Relaxed structures: Ag3Tl2BiO6

Biaxial strain was applied to Ag3Tl2BiO6 in the (100) plane. Positive strain is tensile. Indices refer to the conventional cell of the ordered crystal (C2/m). The atoms and the rest of the lattice relaxed, so that the only stress is the imposed one.

Ag3Tl2BiO6 (C2/m), relaxed in HSE06 (our DFT code):
{"group": "C2/m", "cell": {"a": 6.074, "b": 10.514, "c": 6.669, "beta": 107.63}, "sites": [["Ag", "2d", 0, 0.5, 0.5], ["Ag", "4h", 0, 0.1765, 0.5], ["Bi", "2a", 0, 0, 0], ["O", "4i", 0.1018, 0.5, 0.8269], ["O", "8j", 0.1122, 0.1707, 0.8266], ["Tl", "4g", 0, 0.3334, 0]]}

Ag3Tl2BiO6 (C2/m), relaxed in PBE0-1/3+SOC (our DFT code):
{"group": "C2/m", "cell": {"a": 6.039, "b": 10.454, "c": 6.647, "beta": 107.51}, "sites": [["Ag", "2d", 0, 0.5, 0.5], ["Ag", "4h", 0, 0.1763, 0.5], ["Bi", "2a", 0, 0, 0], ["O", "4i", 0.1003, 0.5, 0.827], ["O", "8j", 0.1134, 0.1716, 0.8268], ["Tl", "4g", 0, 0.3334, 0]]}

Ag3Tl2BiO6 (C2/m), relaxed in vdW-DF-cx (SIESTA):
{"group": "C2/m", "cell": {"a": 6.116, "b": 10.574, "c": 6.736, "beta": 107.29}, "sites": [["Ag", "2d", 0, 0.5, 0.5], ["Ag", "4h", 0, 0.1824, 0.5], ["Bi", "2a", 0, 0, 0], ["O", "4i", 0.104, 0.5, 0.8232], ["O", "8j", 0.1105, 0.1701, 0.8226], ["Tl", "4g", 0, 0.3334, 0]]}

Ag3Tl2BiO6 (C2/m), -0.8% biaxial strain in the (100) plane, relaxed in HSE06 (our DFT code):
{"group": "C2/m", "cell": {"a": 6.1, "b": 10.43, "c": 6.615, "beta": 106.44}, "sites": [["Ag", "2d", 0, 0.5, 0.5], ["Ag", "4h", 0, 0.1769, 0.5], ["Bi", "2a", 0, 0, 0], ["O", "4i", 0.1068, 0.5, 0.8271], ["O", "8j", 0.1164, 0.171, 0.8261], ["Tl", "4g", 0, 0.3334, 0]]}

Ag3Tl2BiO6 (C2/m), -0.8% biaxial strain in the (100) plane, relaxed in PBEsol (our DFT code):
{"group": "C2/m", "cell": {"a": 6.086, "b": 10.401, "c": 6.591, "beta": 106.43}, "sites": [["Ag", "2d", 0, 0.5, 0.5], ["Ag", "4h", 0, 0.1794, 0.5], ["Bi", "2a", 0, 0, 0], ["O", "4i", 0.109, 0.5, 0.8236], ["O", "8j", 0.1146, 0.1699, 0.8227], ["Tl", "4g", 0, 0.3334, 0]]}

Ag3Tl2BiO6 (C2/m), -0.8% biaxial strain in the (100) plane, relaxed in r2SCAN (our DFT code):
{"group": "C2/m", "cell": {"a": 6.092, "b": 10.417, "c": 6.637, "beta": 106.2}, "sites": [["Ag", "2d", 0, 0.5, 0.5], ["Ag", "4h", 0, 0.1791, 0.5], ["Bi", "2a", 0, 0, 0], ["O", "4i", 0.1086, 0.5, 0.8249], ["O", "8j", 0.1158, 0.1703, 0.824], ["Tl", "4g", 0, 0.3334, 0]]}

Ag3Tl2BiO6 (C2/m), -0.8% biaxial strain in the (100) plane, relaxed in vdW-DF-cx (SIESTA):
{"group": "C2/m", "cell": {"a": 6.137, "b": 10.49, "c": 6.682, "beta": 105.78}, "sites": [["Ag", "2d", 0, 0.5, 0.5], ["Ag", "4h", 0, 0.1829, 0.5], ["Bi", "2a", 0, 0, 0], ["O", "4i", 0.1104, 0.5, 0.823], ["O", "8j", 0.1165, 0.1702, 0.8218], ["Tl", "4g", 0, 0.3334, 0]]}

Ag3Tl2BiO6 (C2/m), +0.8% biaxial strain in the (100) plane, relaxed in HSE06 (our DFT code):
{"group": "C2/m", "cell": {"a": 6.047, "b": 10.598, "c": 6.721, "beta": 108.7}, "sites": [["Ag", "2d", 0, 0.5, 0.5], ["Ag", "4h", 0, 0.1759, 0.5], ["Bi", "2a", 0, 0, 0], ["O", "4i", 0.0972, 0.5, 0.8263], ["O", "8j", 0.1086, 0.1704, 0.8269], ["Tl", "4g", 0, 0.3334, 0]]}

Ag3Tl2BiO6 (C2/m), +0.8% biaxial strain in the (100) plane, relaxed in PBEsol (our DFT code):
{"group": "C2/m", "cell": {"a": 6.031, "b": 10.568, "c": 6.697, "beta": 108.75}, "sites": [["Ag", "2d", 0, 0.5, 0.5], ["Ag", "4h", 0, 0.1783, 0.5], ["Bi", "2a", 0, 0, 0], ["O", "4i", 0.0983, 0.5, 0.823], ["O", "8j", 0.1051, 0.1694, 0.8232], ["Tl", "4g", 0, 0.3334, 0]]}

Ag3Tl2BiO6 (C2/m), +0.8% biaxial strain in the (100) plane, relaxed in r2SCAN (our DFT code):
{"group": "C2/m", "cell": {"a": 6.04, "b": 10.585, "c": 6.743, "beta": 108.68}, "sites": [["Ag", "2d", 0, 0.5, 0.5], ["Ag", "4h", 0, 0.1781, 0.5], ["Bi", "2a", 0, 0, 0], ["O", "4i", 0.0976, 0.5, 0.8244], ["O", "8j", 0.1061, 0.1698, 0.8247], ["Tl", "4g", 0, 0.3335, 0]]}

Ag3Tl2BiO6 (C2/m), +0.8% biaxial strain in the (100) plane, relaxed in vdW-DF-cx (SIESTA):
{"group": "C2/m", "cell": {"a": 6.092, "b": 10.659, "c": 6.789, "beta": 108.8}, "sites": [["Ag", "2d", 0, 0.5, 0.5], ["Ag", "4h", 0, 0.1816, 0.5], ["Bi", "2a", 0, 0, 0], ["O", "4i", 0.0973, 0.5, 0.823], ["O", "8j", 0.1043, 0.1699, 0.823], ["Tl", "4g", 0, 0.3334, 0]]}

Ag3Tl2BiO6 (C2/m), +1.6% biaxial strain in the (100) plane, relaxed in HSE06 (our DFT code):
{"group": "C2/m", "cell": {"a": 6.018, "b": 10.682, "c": 6.775, "beta": 109.76}, "sites": [["Ag", "2d", 0, 0.5, 0.5], ["Ag", "4h", 0, 0.1752, 0.5], ["Bi", "2a", 0, 0, 0], ["O", "4i", 0.0925, 0.5, 0.8255], ["O", "8j", 0.1053, 0.17, 0.827], ["Tl", "4g", 0, 0.3335, 0]]}

Ag3Tl2BiO6 (C2/m), +1.6% biaxial strain in the (100) plane, relaxed in PBEsol (our DFT code):
{"group": "C2/m", "cell": {"a": 6.003, "b": 10.652, "c": 6.751, "beta": 109.87}, "sites": [["Ag", "2d", 0, 0.5, 0.5], ["Ag", "4h", 0, 0.1776, 0.5], ["Bi", "2a", 0, 0, 0], ["O", "4i", 0.0929, 0.5, 0.8223], ["O", "8j", 0.1006, 0.1691, 0.8232], ["Tl", "4g", 0, 0.3335, 0]]}

Ag3Tl2BiO6 (C2/m), +1.6% biaxial strain in the (100) plane, relaxed in r2SCAN (our DFT code):
{"group": "C2/m", "cell": {"a": 6.012, "b": 10.669, "c": 6.797, "beta": 109.86}, "sites": [["Ag", "2d", 0, 0.5, 0.5], ["Ag", "4h", 0, 0.1775, 0.5], ["Bi", "2a", 0, 0, 0], ["O", "4i", 0.0921, 0.5, 0.8237], ["O", "8j", 0.1015, 0.1695, 0.8248], ["Tl", "4g", 0, 0.3335, 0]]}

Ag3Tl2BiO6 (C2/m), +1.6% biaxial strain in the (100) plane, relaxed in PBE0-1/3+SOC (our DFT code):
{"group": "C2/m", "cell": {"a": 5.984, "b": 10.622, "c": 6.755, "beta": 109.8}, "sites": [["Ag", "2d", 0, 0.5, 0.5], ["Ag", "4h", 0, 0.1754, 0.5], ["Bi", "2a", 0, 0, 0], ["O", "4i", 0.0904, 0.5, 0.8256], ["O", "8j", 0.1061, 0.1709, 0.8274], ["Tl", "4g", 0, 0.3335, 0]]}

Ag3Tl2BiO6 (C2/m), +1.6% biaxial strain in the (100) plane, relaxed in vdW-DF-cx (SIESTA):
{"group": "C2/m", "cell": {"a": 6.066, "b": 10.744, "c": 6.844, "beta": 110.25}, "sites": [["Ag", "2d", 0, 0.5, 0.5], ["Ag", "4h", 0, 0.1805, 0.5], ["Bi", "2a", 0, 0, 0], ["O", "4i", 0.0905, 0.5, 0.8224], ["O", "8j", 0.0984, 0.1696, 0.823], ["Tl", "4g", 0, 0.3334, 0]]}

Ag3Tl2BiO6 (C2/m), +1.6% biaxial strain in the (100) plane, other dimensions held, relaxed in HSE06 (our DFT code):
{"group": "C2/m", "cell": {"a": 6.083, "b": 10.682, "c": 6.774, "beta": 107.86}, "sites": [["Ag", "2d", 0, 0.5, 0.5], ["Ag", "4h", 0, 0.1757, 0.5], ["Bi", "2a", 0, 0, 0], ["O", "4i", 0.1004, 0.5, 0.8264], ["O", "8j", 0.1109, 0.1702, 0.827], ["Tl", "4g", 0, 0.3334, 0]]}

Ag3Tl2BiO6 (C2/m), +1.6% biaxial strain in the (100) plane, other dimensions held, relaxed in PBEsol (our DFT code):
{"group": "C2/m", "cell": {"a": 6.068, "b": 10.652, "c": 6.75, "beta": 107.86}, "sites": [["Ag", "2d", 0, 0.5, 0.5], ["Ag", "4h", 0, 0.1776, 0.5], ["Bi", "2a", 0, 0, 0], ["O", "4i", 0.1018, 0.5, 0.8227], ["O", "8j", 0.1072, 0.1691, 0.8229], ["Tl", "4g", 0, 0.3334, 0]]}

Ag3Tl2BiO6 (C2/m), +1.6% biaxial strain in the (100) plane, other dimensions held, relaxed in r2SCAN (our DFT code):
{"group": "C2/m", "cell": {"a": 6.076, "b": 10.669, "c": 6.797, "beta": 107.7}, "sites": [["Ag", "2d", 0, 0.5, 0.5], ["Ag", "4h", 0, 0.1776, 0.5], ["Bi", "2a", 0, 0, 0], ["O", "4i", 0.1014, 0.5, 0.8243], ["O", "8j", 0.1087, 0.1696, 0.8246], ["Tl", "4g", 0, 0.3334, 0]]}

Ag3Tl2BiO6 (C2/m), +1.6% biaxial strain in the (100) plane, other dimensions held, relaxed in vdW-DF-cx (SIESTA):
{"group": "C2/m", "cell": {"a": 6.124, "b": 10.744, "c": 6.843, "beta": 107.54}, "sites": [["Ag", "2d", 0, 0.5, 0.5], ["Ag", "4h", 0, 0.1803, 0.5], ["Bi", "2a", 0, 0, 0], ["O", "4i", 0.1018, 0.5, 0.8226], ["O", "8j", 0.1075, 0.1696, 0.8225], ["Tl", "4g", 0, 0.3334, 0]]}
